Relaxed structures from a DFT study of AlF2 adsorbed on Rh(211)

They can include metastable forms and reference structures, such as a clean host or a free molecule. Learned potentials proposed many of the starting structures, and made any amorphous part.

A slab (AlF2Rh72), relaxed in rev-vdW-DF2 with the first 36 atoms held:
75
Lattice="10.4379 0 0 -2.0876 10.227 0 0 0 25" pbc="T T F"
Rh 9.394 0.852 6
Rh 7.307 2.557 6
Rh 5.219 4.261 6
Rh 3.131 5.966 6
Rh 1.044 7.67 6
Rh -1.044 9.375 6
Rh 3.479 0 6.778
Rh 1.392 1.704 6.778
Rh -0.696 3.409 6.778
Rh 7.654 5.114 6.778
Rh 5.567 6.818 6.778
Rh 3.479 8.523 6.778
Rh 5.915 0.852 7.556
Rh 3.827 2.557 7.556
Rh 1.74 4.261 7.556
Rh -0.348 5.966 7.556
Rh 8.002 7.67 7.556
Rh 5.915 9.375 7.556
Rh 0 0 8.334
Rh 8.35 1.704 8.334
Rh 6.263 3.409 8.334
Rh 4.175 5.114 8.334
Rh 2.088 6.818 8.334
Rh 0 8.523 8.334
Rh 2.436 0.852 9.112
Rh 0.348 2.557 9.112
Rh 8.698 4.261 9.112
Rh 6.611 5.966 9.112
Rh 4.523 7.67 9.112
Rh 2.436 9.375 9.112
Rh 6.959 0 9.89
Rh 4.871 1.704 9.89
Rh 2.783 3.409 9.89
Rh 0.696 5.114 9.89
Rh -1.392 6.818 9.89
Rh 6.959 8.523 9.89
Rh 7.295 2.537 10.649
Rh 5.207 4.248 10.648
Rh -1.051 9.367 10.649
Rh 9.384 0.836 10.656
Rh 3.118 5.956 10.651
Rh 1.032 7.656 10.656
Rh 1.372 1.682 11.4
Rh 9.719 3.385 11.395
Rh 7.63 5.087 11.4
Rh 5.548 6.793 11.405
Rh 3.462 8.497 11.401
Rh 1.372 10.204 11.394
Rh 5.907 0.855 12.187
Rh 3.827 2.551 12.182
Rh 1.738 4.258 12.177
Rh -0.352 5.966 12.176
Rh 8.006 7.674 12.171
Rh 5.912 9.368 12.18
Rh 8.346 1.702 13.034
Rh 6.273 3.402 13.011
Rh 4.158 5.111 13.044
Rh 2.082 6.824 13.035
Rh -0.001 8.521 13.042
Rh -2.086 10.222 13.041
Rh 2.435 0.84 13.697
Rh 0.318 2.541 13.693
Rh 8.7 4.253 13.7
Rh 6.617 5.95 13.729
Rh 4.513 7.661 13.706
Rh 2.429 9.386 13.694
Rh 2.73 3.363 14.403
Rh 0.666 5.071 14.414
Rh 9.016 6.774 14.415
Rh 6.926 8.479 14.416
Rh 4.846 10.175 14.414
Rh 4.862 1.672 14.464
Al 5.002 4.639 15.37
F 5.496 3.146 16.124
F 4.67 5.73 16.597

A slab (AlF2Rh72), relaxed in rev-vdW-DF2 with the first 36 atoms held:
75
Lattice="10.4379 0 0 -2.0876 10.227 0 0 0 25" pbc="T T F"
Rh 9.394 0.852 6
Rh 7.307 2.557 6
Rh 5.219 4.261 6
Rh 3.131 5.966 6
Rh 1.044 7.67 6
Rh -1.044 9.375 6
Rh 3.479 0 6.778
Rh 1.392 1.704 6.778
Rh -0.696 3.409 6.778
Rh 7.654 5.114 6.778
Rh 5.567 6.818 6.778
Rh 3.479 8.523 6.778
Rh 5.915 0.852 7.556
Rh 3.827 2.557 7.556
Rh 1.74 4.261 7.556
Rh -0.348 5.966 7.556
Rh 8.002 7.67 7.556
Rh 5.915 9.375 7.556
Rh 0 0 8.334
Rh 8.35 1.704 8.334
Rh 6.263 3.409 8.334
Rh 4.175 5.114 8.334
Rh 2.088 6.818 8.334
Rh 0 8.523 8.334
Rh 2.436 0.852 9.112
Rh 0.348 2.557 9.112
Rh 8.698 4.261 9.112
Rh 6.611 5.966 9.112
Rh 4.523 7.67 9.112
Rh 2.436 9.375 9.112
Rh 6.959 0 9.89
Rh 4.871 1.704 9.89
Rh 2.783 3.409 9.89
Rh 0.696 5.114 9.89
Rh -1.392 6.818 9.89
Rh 6.959 8.523 9.89
Rh 9.387 0.844 10.65
Rh 5.207 4.242 10.648
Rh 3.119 5.952 10.648
Rh 7.296 2.54 10.656
Rh 1.03 7.66 10.65
Rh -1.056 9.361 10.656
Rh 1.372 1.681 11.393
Rh 9.723 3.387 11.4
Rh 7.631 5.09 11.395
Rh 5.542 6.791 11.4
Rh 3.46 8.498 11.405
Rh 1.375 10.202 11.401
Rh 5.912 0.846 12.179
Rh 3.82 2.559 12.187
Rh 1.74 4.255 12.182
Rh -0.349 5.962 12.177
Rh 7.998 7.67 12.176
Rh 5.919 9.379 12.171
Rh 8.352 1.7 13.041
Rh 6.258 3.406 13.034
Rh 4.186 5.107 13.012
Rh 2.071 6.816 13.044
Rh -0.005 8.528 13.035
Rh 8.349 10.225 13.042
Rh 2.428 0.863 13.694
Rh 0.348 2.544 13.696
Rh 8.668 4.246 13.693
Rh 6.612 5.957 13.7
Rh 4.529 7.655 13.728
Rh 2.425 9.366 13.706
Rh 4.846 1.653 14.414
Rh 0.643 5.066 14.402
Rh 9.017 6.776 14.414
Rh 6.929 8.479 14.415
Rh 4.839 10.183 14.416
Rh 2.776 3.377 14.464
Al 2.907 6.338 15.371
F 3.398 4.848 16.13
F 2.593 7.441 16.592

A slab (AlF2Rh72), relaxed in rev-vdW-DF2 with the first 36 atoms held:
75
Lattice="10.4379 0 0 -2.0876 10.227 0 0 0 25" pbc="T T F"
Rh 9.394 0.852 6
Rh 7.307 2.557 6
Rh 5.219 4.261 6
Rh 3.131 5.966 6
Rh 1.044 7.67 6
Rh -1.044 9.375 6
Rh 3.479 0 6.778
Rh 1.392 1.704 6.778
Rh -0.696 3.409 6.778
Rh 7.654 5.114 6.778
Rh 5.567 6.818 6.778
Rh 3.479 8.523 6.778
Rh 5.915 0.852 7.556
Rh 3.827 2.557 7.556
Rh 1.74 4.261 7.556
Rh -0.348 5.966 7.556
Rh 8.002 7.67 7.556
Rh 5.915 9.375 7.556
Rh 0 0 8.334
Rh 8.35 1.704 8.334
Rh 6.263 3.409 8.334
Rh 4.175 5.114 8.334
Rh 2.088 6.818 8.334
Rh 0 8.523 8.334
Rh 2.436 0.852 9.112
Rh 0.348 2.557 9.112
Rh 8.698 4.261 9.112
Rh 6.611 5.966 9.112
Rh 4.523 7.67 9.112
Rh 2.436 9.375 9.112
Rh 6.959 0 9.89
Rh 4.871 1.704 9.89
Rh 2.783 3.409 9.89
Rh 0.696 5.114 9.89
Rh -1.392 6.818 9.89
Rh 6.959 8.523 9.89
Rh 9.387 0.843 10.653
Rh 7.296 2.542 10.66
Rh 5.212 4.245 10.652
Rh 3.117 5.955 10.651
Rh 1.031 7.657 10.66
Rh -1.051 9.367 10.653
Rh 1.373 1.681 11.395
Rh 9.724 3.387 11.398
Rh 7.635 5.087 11.391
Rh 5.543 6.789 11.413
Rh 3.458 8.498 11.391
Rh 1.374 10.204 11.398
Rh 5.912 0.846 12.175
Rh 3.823 2.557 12.183
Rh 1.742 4.256 12.184
Rh -0.353 5.962 12.175
Rh 7.997 7.676 12.175
Rh 5.922 9.37 12.175
Rh 8.353 1.699 13.039
Rh 6.267 3.4 13.046
Rh 4.165 5.104 13.016
Rh 2.078 6.821 13.046
Rh -0.006 8.524 13.039
Rh 8.347 10.223 13.053
Rh 2.427 0.855 13.695
Rh 0.354 2.549 13.695
Rh 8.686 4.246 13.694
Rh 6.623 5.941 13.726
Rh 4.497 7.677 13.724
Rh 2.424 9.36 13.693
Rh 4.846 1.647 14.41
Rh 0.646 5.077 14.41
Rh 9.017 6.773 14.414
Rh 6.926 8.483 14.426
Rh 4.834 10.189 14.413
Rh 2.761 3.384 14.462
Al 4.793 5.848 15.508
F 3.782 4.57 16.124
F 5.358 6.611 16.89

A slab (AlF2Rh72), relaxed in rev-vdW-DF2 with the first 36 atoms held:
75
Lattice="10.4379 0 0 -2.0876 10.227 0 0 0 25" pbc="T T F"
Rh 9.394 0.852 6
Rh 7.307 2.557 6
Rh 5.219 4.261 6
Rh 3.131 5.966 6
Rh 1.044 7.67 6
Rh -1.044 9.375 6
Rh 3.479 0 6.778
Rh 1.392 1.704 6.778
Rh -0.696 3.409 6.778
Rh 7.654 5.114 6.778
Rh 5.567 6.818 6.778
Rh 3.479 8.523 6.778
Rh 5.915 0.852 7.556
Rh 3.827 2.557 7.556
Rh 1.74 4.261 7.556
Rh -0.348 5.966 7.556
Rh 8.002 7.67 7.556
Rh 5.915 9.375 7.556
Rh 0 0 8.334
Rh 8.35 1.704 8.334
Rh 6.263 3.409 8.334
Rh 4.175 5.114 8.334
Rh 2.088 6.818 8.334
Rh 0 8.523 8.334
Rh 2.436 0.852 9.112
Rh 0.348 2.557 9.112
Rh 8.698 4.261 9.112
Rh 6.611 5.966 9.112
Rh 4.523 7.67 9.112
Rh 2.436 9.375 9.112
Rh 6.959 0 9.89
Rh 4.871 1.704 9.89
Rh 2.783 3.409 9.89
Rh 0.696 5.114 9.89
Rh -1.392 6.818 9.89
Rh 6.959 8.523 9.89
Rh 9.382 0.839 10.66
Rh 7.299 2.548 10.653
Rh 5.212 4.252 10.653
Rh 3.121 5.951 10.66
Rh 1.036 7.654 10.651
Rh -1.059 9.364 10.651
Rh 1.37 1.68 11.391
Rh 9.724 3.386 11.398
Rh 7.636 5.09 11.395
Rh 5.548 6.795 11.398
Rh 3.46 8.496 11.391
Rh 1.368 10.198 11.413
Rh 5.909 0.858 12.175
Rh 3.834 2.552 12.175
Rh 1.737 4.255 12.175
Rh -0.353 5.966 12.183
Rh 8.004 7.665 12.183
Rh 5.909 9.371 12.175
Rh 10.428 0.002 13.046
Rh 8.344 1.706 13.039
Rh 4.178 5.108 13.039
Rh 2.092 6.808 13.046
Rh -0.009 8.511 13.015
Rh 6.259 3.404 13.054
Rh 2.409 0.858 13.725
Rh 0.336 2.541 13.693
Rh 8.689 4.265 13.695
Rh 6.616 5.957 13.695
Rh 4.51 7.655 13.693
Rh 2.447 9.35 13.725
Rh 4.839 1.665 14.426
Rh 2.745 3.37 14.414
Rh 0.67 5.056 14.41
Rh 6.908 8.486 14.41
Rh 4.841 10.182 14.414
Rh 9.025 6.791 14.461
Al 0.605 9.268 15.51
F -0.432 8.007 16.121
F 1.211 9.991 16.895
